Relaxed point defects in ZnAu2Mg3 (P-3m1)

Each is one defect in a periodic cell, named by the atoms that it adds and removes. Nearby atoms may have rearranged, and its site needn't be the most stable one. Unless it was free, the lattice is the bulk crystal's, which may come from another functional.

One Mg vacancy (Au18Mg26Zn9), relaxed in r2SCAN:
53
Lattice="6.9249 -3.9981 -5.6697 0 7.9962 -5.6697 6.9249 3.9981 5.6697" pbc="T T T"
Zn 6.925 3.994 -11.272
Mg 6.925 3.979 -8.4
Au 6.925 1.268 -7.392
Au 4.578 5.316 -7.403
Au 9.273 5.316 -7.403
Zn 6.925 6.388 -6.791
Mg 6.925 -1.384 -6.724
Mg 4.663 2.662 -6.635
Mg 9.187 2.662 -6.635
Mg 2.331 6.699 -6.65
Mg 11.519 6.699 -6.65
Zn 4.907 7.825 -5.72
Zn 8.943 7.825 -5.72
Mg 6.925 1.37 -4.626
Mg 4.694 5.236 -4.642
Mg 9.156 5.236 -4.642
Au 6.925 6.739 -4.054
Au 6.925 -1.377 -3.992
Au 4.601 2.619 -3.851
Au 9.249 2.619 -3.851
Au 2.334 6.611 -3.886
Au 11.516 6.611 -3.886
Mg 4.665 -0.043 -2.835
Mg 9.185 -0.043 -2.835
Mg 6.925 3.94 -2.84
Mg 2.311 3.982 -2.831
Mg 11.539 3.982 -2.831
Mg 4.622 7.978 -2.848
Mg 9.228 7.978 -2.848
Au 2.35 1.357 -1.76
Au 11.5 1.357 -1.76
Au 4.595 5.294 -1.724
Au 9.255 5.294 -1.724
Au 6.925 9.346 -1.658
Au 6.925 1.109 -1.606
Mg 6.925 6.661 -1.138
Mg 4.675 2.613 -0.972
Mg 9.175 2.613 -0.972
Zn 2.289 3.947 0
Zn 11.562 3.947 0
Zn 6.925 4.111 0.024
Zn 4.629 8.012 -0.016
Zn 9.222 8.012 -0.016
Mg 2.364 1.261 1.017
Mg 11.486 1.261 1.017
Mg 4.598 5.33 1.023
Mg 9.253 5.33 1.023
Mg 6.925 1.465 1.138
Mg 6.925 9.335 1.085
Au 6.925 6.651 1.669
Au 4.564 2.7 1.808
Au 9.286 2.7 1.808
Mg 6.925 4.019 2.876

One Au vacancy (Au17Mg27Zn9), relaxed in r2SCAN:
53
Lattice="6.9249 -3.9981 -5.6697 0 7.9962 -5.6697 6.9249 3.9981 5.6697" pbc="T T T"
Mg 6.925 3.945 -8.483
Au 4.653 5.352 -7.401
Au 9.197 5.352 -7.401
Au 6.925 1.327 -7.278
Mg 4.606 2.682 -6.818
Mg 9.244 2.682 -6.818
Mg 2.317 6.646 -6.818
Mg 11.532 6.646 -6.818
Mg 6.925 -1.333 -6.699
Mg 6.925 6.664 -6.703
Zn 2.324 4.007 -5.683
Zn 11.526 4.007 -5.683
Zn 6.925 3.842 -5.64
Mg 4.635 5.342 -4.614
Mg 9.215 5.342 -4.614
Mg 6.925 1.125 -4.536
Au 4.673 2.656 -4.075
Au 9.177 2.656 -4.075
Au 2.328 6.717 -4.075
Au 11.521 6.717 -4.075
Au 6.925 6.664 -3.934
Mg 2.318 4.004 -2.85
Mg 11.531 4.004 -2.85
Mg 4.57 0.027 -2.813
Mg 9.28 0.027 -2.813
Mg 6.925 3.997 -2.842
Mg 4.616 7.997 -2.842
Mg 9.234 7.997 -2.842
Au 6.925 1.291 -1.731
Au 2.304 1.335 -1.608
Au 11.546 1.335 -1.608
Au 4.603 5.323 -1.635
Au 9.247 5.323 -1.635
Au 6.925 9.345 -1.635
Mg 4.636 2.666 -1.148
Mg 9.214 2.666 -1.148
Mg 6.925 6.664 -1.067
Zn 4.481 0.078 0.03
Zn 9.368 0.078 0.03
Zn 2.373 4.035 -0.025
Zn 6.925 3.98 -0.013
Zn 11.477 4.035 -0.025
Zn 6.925 11.92 -0.025
Mg 6.925 1.311 1.056
Mg 2.128 1.437 1.134
Mg 11.722 1.437 1.134
Mg 4.625 5.336 1.129
Mg 9.225 5.336 1.129
Mg 6.925 9.319 1.129
Au 4.58 2.621 1.595
Au 9.269 2.621 1.595
Au 6.925 6.664 1.683
Mg 6.925 3.986 2.819

One Zn vacancy (Au18Mg27Zn8), relaxed in r2SCAN:
53
Lattice="6.9249 -3.9981 -5.6697 0 7.9962 -5.6697 6.9249 3.9981 5.6697" pbc="T T T"
Mg 6.925 3.998 -8.545
Au 6.925 1.285 -7.387
Au 4.576 5.354 -7.387
Au 9.274 5.354 -7.387
Mg 6.925 -1.428 -6.682
Mg 4.63 2.673 -6.701
Mg 9.22 2.673 -6.701
Mg 6.925 6.648 -6.701
Mg 2.226 6.711 -6.682
Mg 11.624 6.711 -6.682
Zn 4.638 -0.037 -5.67
Zn 2.287 4.036 -5.67
Zn 6.925 3.998 -5.674
Mg 6.925 1.357 -4.634
Mg 4.638 5.319 -4.634
Mg 9.212 5.319 -4.634
Au 6.925 -1.283 -3.911
Au 4.592 2.651 -3.931
Au 9.258 2.651 -3.931
Au 2.351 6.639 -3.911
Au 11.498 6.639 -3.911
Au 6.925 6.692 -3.931
Mg 4.61 -0.011 -2.835
Mg 9.239 -0.011 -2.835
Mg 2.296 3.998 -2.835
Mg 6.925 3.998 -2.835
Mg 11.554 3.998 -2.835
Mg 4.61 8.007 -2.835
Mg 9.239 8.007 -2.835
Au 2.351 1.358 -1.759
Au 11.498 1.358 -1.759
Au 6.925 9.279 -1.759
Au 6.925 1.304 -1.739
Au 4.592 5.345 -1.739
Au 9.258 5.345 -1.739
Mg 4.638 2.678 -1.036
Mg 9.212 2.678 -1.036
Mg 6.925 6.639 -1.036
Zn 4.573 0 0
Zn 9.276 0 0
Zn 2.287 3.961 0
Zn 6.925 3.998 0.004
Zn 4.638 8.034 0
Mg 2.226 1.285 1.012
Mg 6.925 1.348 1.032
Mg 11.624 1.285 1.012
Mg 4.63 5.323 1.032
Mg 9.22 5.323 1.032
Mg 6.925 9.424 1.012
Au 4.576 2.642 1.717
Au 9.274 2.642 1.717
Au 6.925 6.711 1.717
Mg 6.925 3.998 2.875
